Relaxed crystal structures

Hf6NiSn2 (P-62m), relaxed in r2SCAN:
{"group": "P-62m", "cell": {"a": 7.852, "c": 3.476}, "sites": [["Hf", "3f", 0.394, 0, 0], ["Hf", "3g", 0.7574, 0, 0.5], ["Ni", "1a", 0, 0, 0], ["Sn", "2d", "1/3", "2/3", 0.5]]}
